Relaxed surfaces of CuIr3 (P4/mmm)

Miller indices refer to the conventional cell with roughly a = 2.7 Å, c = 7.4 Å. A slab's termination, or an adsorbate's site, needn't be the most stable one. Unless it was free, the lattice is the bulk crystal's, which may come from another functional.

A (001) slab (2 Cu and 6 Ir atoms), relaxed in r2SCAN with the first 4 atoms held:
8
Lattice="2.7172 0 0 0 2.7172 0 0 0 27.2501" pbc="T T F"
Cu 0 0 5.998
Ir 1.359 1.359 7.721
Ir 0 0 9.596
Ir 1.359 1.359 11.467
Cu 0 0 13.283
Ir 1.359 1.359 15.099
Ir 0 0 16.976
Ir 1.359 1.359 18.8

A (001) slab with H2O added as an adsorbate (10 Cu, 2 H, 30 Ir and 1 O atoms), relaxed in r2SCAN with the first 20 atoms held:
43
Lattice="2.7172 5.4344 0 -5.4344 2.7172 0 0 0 27.2501" pbc="T T F"
Cu 0 0 5.998
Cu -2.717 2.717 5.998
Cu 0 2.717 5.998
Cu -2.717 5.434 5.998
Cu 0 5.434 5.998
Ir -1.359 1.359 7.721
Ir -4.076 4.076 7.721
Ir -1.359 4.076 7.721
Ir 1.359 4.076 7.721
Ir -1.359 6.793 7.721
Ir 0 0 9.596
Ir -2.717 2.717 9.596
Ir 0 2.717 9.596
Ir -2.717 5.434 9.596
Ir 0 5.434 9.596
Ir -1.359 1.359 11.467
Ir -4.076 4.076 11.467
Ir -1.359 4.076 11.467
Ir 1.359 4.076 11.467
Ir -1.359 6.793 11.467
Cu -2.717 2.717 13.283
Cu -0.001 2.719 13.28
Cu -2.718 5.433 13.28
Cu 0.002 5.435 13.28
Cu -2.717 8.15 13.28
Ir -1.354 1.358 15.096
Ir -4.078 4.076 15.096
Ir -1.356 4.08 15.097
Ir 1.36 4.075 15.092
Ir -1.356 6.79 15.096
Ir -2.713 2.72 16.956
Ir 0.016 2.728 16.98
Ir -2.722 5.443 16.974
Ir 0.014 5.418 16.976
Ir 2.708 5.427 16.972
Ir -1.354 1.376 18.786
Ir -4.08 4.051 18.791
Ir -1.384 4.083 18.795
Ir -1.332 6.791 18.779
Ir 1.343 4.074 18.859
O 1.643 4.093 21.118
H 2.178 4.899 21.192
H -3.157 6.08 21.195

A (001) slab with H2O added as an adsorbate (10 Cu, 2 H, 30 Ir and 1 O atoms), relaxed in r2SCAN with the first 20 atoms held:
43
Lattice="2.7172 5.4344 0 -5.4344 2.7172 0 0 0 27.2501" pbc="T T F"
Ir -1.359 1.359 5.95
Ir -4.076 4.076 5.95
Ir -1.359 4.076 5.95
Ir 1.359 4.076 5.95
Ir -1.359 6.793 5.95
Ir 0 0 7.775
Ir -2.717 2.717 7.775
Ir 0 2.717 7.775
Ir -2.717 5.434 7.775
Ir 0 5.434 7.775
Ir -1.359 1.359 9.651
Ir -4.076 4.076 9.651
Ir -1.359 4.076 9.651
Ir 1.359 4.076 9.651
Ir -1.359 6.793 9.651
Cu 0 0 11.467
Cu -2.717 2.717 11.467
Cu 0 2.717 11.467
Cu -2.717 5.434 11.467
Cu 0 5.434 11.467
Ir -1.359 1.358 13.281
Ir -4.076 4.077 13.279
Ir -1.358 4.076 13.28
Ir 1.358 4.075 13.282
Ir -1.36 6.793 13.28
Ir 0 0.002 15.155
Ir -2.716 2.717 15.153
Ir 0.001 2.716 15.157
Ir -2.716 5.435 15.156
Ir -0.002 5.433 15.155
Ir -1.366 1.367 17.033
Ir -4.067 4.067 17.028
Ir -1.367 4.066 17.033
Ir 1.361 4.079 17.022
Ir -1.352 6.8 17.03
Cu 0.041 2.713 18.734
Cu -0.007 5.408 18.744
Cu -2.71 5.458 18.744
Cu -2.769 2.713 18.843
Cu 2.694 5.444 18.752
H -1.661 1.985 21.019
O -2.277 2.729 20.98
H -1.711 3.513 21.014

A (001) slab with NH3 added as an adsorbate (10 Cu, 3 H, 30 Ir and 1 N atoms), relaxed in r2SCAN with the first 20 atoms held:
44
Lattice="2.7172 5.4344 0 -5.4344 2.7172 0 0 0 27.2501" pbc="T T F"
Cu 0 0 5.998
Cu -2.717 2.717 5.998
Cu 0 2.717 5.998
Cu -2.717 5.434 5.998
Cu 0 5.434 5.998
Ir -1.359 1.359 7.721
Ir -4.076 4.076 7.721
Ir -1.359 4.076 7.721
Ir 1.359 4.076 7.721
Ir -1.359 6.793 7.721
Ir 0 0 9.596
Ir -2.717 2.717 9.596
Ir 0 2.717 9.596
Ir -2.717 5.434 9.596
Ir 0 5.434 9.596
Ir -1.359 1.359 11.467
Ir -4.076 4.076 11.467
Ir -1.359 4.076 11.467
Ir 1.359 4.076 11.467
Ir -1.359 6.793 11.467
Cu -2.717 2.718 13.284
Cu -0.001 2.719 13.281
Cu -2.72 5.434 13.281
Cu 0.002 5.435 13.281
Cu -2.716 8.149 13.281
Ir -1.355 1.357 15.096
Ir -4.079 4.078 15.095
Ir -1.357 4.079 15.096
Ir 1.359 4.076 15.092
Ir -1.36 6.79 15.095
Ir -2.717 2.718 16.958
Ir 0.013 2.726 16.978
Ir -2.724 5.447 16.976
Ir 0.01 5.421 16.979
Ir 2.705 5.426 16.977
Ir -1.354 1.383 18.79
Ir -4.078 4.052 18.79
Ir -1.383 4.08 18.791
Ir -1.335 6.791 18.789
Ir 1.357 4.078 18.874
N 1.41 4.035 21.016
H -3.371 6.034 21.307
H 0.482 3.823 21.363
H 1.714 4.941 21.355

A (001) slab with NH3 added as an adsorbate (10 Cu, 3 H, 30 Ir and 1 N atoms), relaxed in r2SCAN with the first 20 atoms held:
44
Lattice="2.7172 5.4344 0 -5.4344 2.7172 0 0 0 27.2501" pbc="T T F"
Ir -1.359 1.359 5.95
Ir -4.076 4.076 5.95
Ir -1.359 4.076 5.95
Ir 1.359 4.076 5.95
Ir -1.359 6.793 5.95
Ir 0 0 7.775
Ir -2.717 2.717 7.775
Ir 0 2.717 7.775
Ir -2.717 5.434 7.775
Ir 0 5.434 7.775
Ir -1.359 1.359 9.651
Ir -4.076 4.076 9.651
Ir -1.359 4.076 9.651
Ir 1.359 4.076 9.651
Ir -1.359 6.793 9.651
Cu 0 0 11.467
Cu -2.717 2.717 11.467
Cu 0 2.717 11.467
Cu -2.717 5.434 11.467
Cu 0 5.434 11.467
Ir -1.359 1.359 13.28
Ir -4.074 4.075 13.28
Ir -1.358 4.075 13.282
Ir 1.358 4.074 13.28
Ir -1.358 6.791 13.28
Ir 0 0 15.153
Ir -2.716 2.716 15.156
Ir 0.001 2.718 15.156
Ir -2.718 5.433 15.156
Ir -0.001 5.434 15.156
Ir -1.348 1.347 17.031
Ir -4.087 4.065 17.031
Ir -1.359 4.076 17.024
Ir 1.37 4.086 17.031
Ir -1.369 6.804 17.031
Cu -2.687 2.709 18.741
Cu 0.008 2.747 18.741
Cu -2.725 5.405 18.743
Cu -0.03 5.443 18.742
Cu -2.718 8.14 18.889
N 0.002 0.07 20.955
H -0.802 0.591 21.285
H -4.593 3.251 21.283
H -2.746 7.291 21.356

A (102) slab (4 Cu and 12 Ir atoms), relaxed in r2SCAN:
16
Lattice="2.7172 0 0 0 9.1593 0 0 0 20.9143" pbc="T T F"
Ir 1.359 0.641 7.195
Ir 0 2.934 7.21
Cu 0 7.479 7.201
Ir 1.359 5.228 7.279
Ir 0 1.315 9.377
Ir 1.359 3.641 9.351
Cu 0 5.925 9.403
Ir 1.359 8.178 9.372
Ir 1.359 2.08 11.543
Cu 0 4.333 11.511
Ir 0 8.942 11.537
Ir 1.359 6.617 11.563
Ir 1.359 5.03 13.635
Ir 1.359 0.458 13.719
Cu 0 2.779 13.713
Ir 0 7.324 13.704

A (102) slab with H2O added as an adsorbate (12 Cu, 2 H, 36 Ir and 1 O atoms), relaxed in r2SCAN with the first 24 atoms held:
51
Lattice="8.1516 0 0 0 9.1593 0 0 0 20.9143" pbc="T T F"
Ir 1.359 0.641 5.945
Ir 4.076 0.641 5.945
Ir 6.793 0.641 5.945
Ir 0 2.934 5.96
Ir 2.717 2.934 5.96
Ir 5.434 2.934 5.96
Ir 1.359 5.228 6.029
Ir 4.076 5.228 6.029
Ir 6.793 5.228 6.029
Cu 0 7.479 5.951
Cu 2.717 7.479 5.951
Cu 5.434 7.479 5.951
Ir 0 1.315 8.127
Ir 2.717 1.315 8.127
Ir 5.434 1.315 8.127
Ir 1.359 3.641 8.101
Ir 4.076 3.641 8.101
Ir 6.793 3.641 8.101
Ir 1.359 8.178 8.122
Ir 4.076 8.178 8.122
Ir 6.793 8.178 8.122
Cu 0 5.925 8.153
Cu 2.717 5.925 8.153
Cu 5.434 5.925 8.153
Ir 1.359 2.084 10.296
Ir 4.078 2.078 10.293
Ir 6.791 2.078 10.293
Cu 0.001 4.335 10.256
Cu 2.716 4.335 10.256
Cu 5.434 4.33 10.26
Ir 1.359 6.626 10.307
Ir 4.079 6.619 10.305
Ir 6.79 6.619 10.305
Ir 0.013 8.949 10.309
Ir 2.704 8.949 10.309
Ir 5.434 8.941 10.277
Ir 1.359 5.023 12.378
Ir 4.077 5.023 12.38
Ir 6.792 5.023 12.38
Ir 2.728 7.304 12.448
Ir 8.141 7.304 12.448
Ir 4.097 0.449 12.466
Ir 6.772 0.449 12.466
Ir 1.359 0.479 12.512
Cu 2.736 2.783 12.454
Cu 5.434 2.775 12.472
Cu 8.133 2.783 12.454
Ir 5.434 7.313 12.457
O 1.359 0.556 14.781
H 0.588 0.005 14.984
H 2.129 0.005 14.984

A (102) slab with NH3 added as an adsorbate (12 Cu, 3 H, 36 Ir and 1 N atoms), relaxed in r2SCAN with the first 24 atoms held:
52
Lattice="8.1516 0 0 0 9.1593 0 0 0 20.9143" pbc="T T F"
Ir 1.359 0.641 5.945
Ir 4.076 0.641 5.945
Ir 6.793 0.641 5.945
Ir 0 2.934 5.96
Ir 2.717 2.934 5.96
Ir 5.434 2.934 5.96
Ir 1.359 5.228 6.029
Ir 4.076 5.228 6.029
Ir 6.793 5.228 6.029
Cu 0 7.479 5.951
Cu 2.717 7.479 5.951
Cu 5.434 7.479 5.951
Ir 0 1.315 8.127
Ir 2.717 1.315 8.127
Ir 5.434 1.315 8.127
Ir 1.359 3.641 8.101
Ir 4.076 3.641 8.101
Ir 6.793 3.641 8.101
Ir 1.359 8.178 8.122
Ir 4.076 8.178 8.122
Ir 6.793 8.178 8.122
Cu 0 5.925 8.153
Cu 2.717 5.925 8.153
Cu 5.434 5.925 8.153
Ir 1.359 2.087 10.297
Ir 4.077 2.08 10.293
Ir 6.792 2.079 10.292
Cu 0 4.339 10.256
Cu 2.717 4.339 10.256
Cu 5.434 4.334 10.26
Ir 1.358 6.632 10.307
Ir 4.079 6.624 10.307
Ir 6.79 6.624 10.307
Ir 5.435 8.945 10.28
Ir 0.018 8.954 10.315
Ir 2.699 8.954 10.316
Cu 2.739 2.791 12.446
Cu 8.129 2.792 12.445
Ir 1.359 5.024 12.381
Ir 4.078 5.027 12.383
Ir 6.79 5.027 12.384
Ir 2.732 7.306 12.445
Ir 8.137 7.305 12.445
Ir 4.1 0.455 12.465
Ir 6.769 0.456 12.467
Cu 5.434 2.78 12.474
Ir 5.434 7.317 12.46
Ir 1.358 0.485 12.551
N 1.36 0.636 14.698
H 1.293 1.6 15.006
H 0.571 0.115 15.065
H 2.219 0.234 15.059

A (102) slab with NH3 added as an adsorbate (12 Cu, 3 H, 36 Ir and 1 N atoms), relaxed in r2SCAN with the first 24 atoms held:
52
Lattice="8.1516 0 0 0 9.1593 0 0 0 20.9143" pbc="T T F"
Ir 1.359 0.641 5.945
Ir 4.076 0.641 5.945
Ir 6.793 0.641 5.945
Ir 0 2.934 5.96
Ir 2.717 2.934 5.96
Ir 5.434 2.934 5.96
Ir 1.359 5.228 6.029
Ir 4.076 5.228 6.029
Ir 6.793 5.228 6.029
Cu 0 7.479 5.951
Cu 2.717 7.479 5.951
Cu 5.434 7.479 5.951
Ir 0 1.315 8.127
Ir 2.717 1.315 8.127
Ir 5.434 1.315 8.127
Ir 1.359 3.641 8.101
Ir 4.076 3.641 8.101
Ir 6.793 3.641 8.101
Ir 1.359 8.178 8.122
Ir 4.076 8.178 8.122
Ir 6.793 8.178 8.122
Cu 0 5.925 8.153
Cu 2.717 5.925 8.153
Cu 5.434 5.925 8.153
Ir 1.35 2.083 10.323
Ir 4.076 2.072 10.286
Ir 6.802 2.084 10.323
Cu 0 4.326 10.259
Cu 2.723 4.327 10.251
Cu 5.429 4.327 10.251
Ir 1.359 6.619 10.301
Ir 4.076 6.619 10.305
Ir 6.793 6.618 10.302
Ir 0 8.945 10.283
Ir 2.718 8.942 10.282
Ir 5.434 8.942 10.282
Ir 1.371 5.018 12.357
Ir 4.076 5.014 12.382
Ir 6.781 5.017 12.357
Ir 0 7.302 12.448
Ir 1.368 0.413 12.468
Ir 4.076 0.436 12.473
Ir 6.784 0.414 12.467
Cu 2.745 2.761 12.453
Cu 5.405 2.761 12.454
Ir 2.719 7.303 12.453
Ir 5.432 7.304 12.453
Cu 8.149 2.725 12.619
N 0.006 2.895 14.705
H 8.133 3.861 15.015
H 7.354 2.412 15.095
H 0.847 2.46 15.069
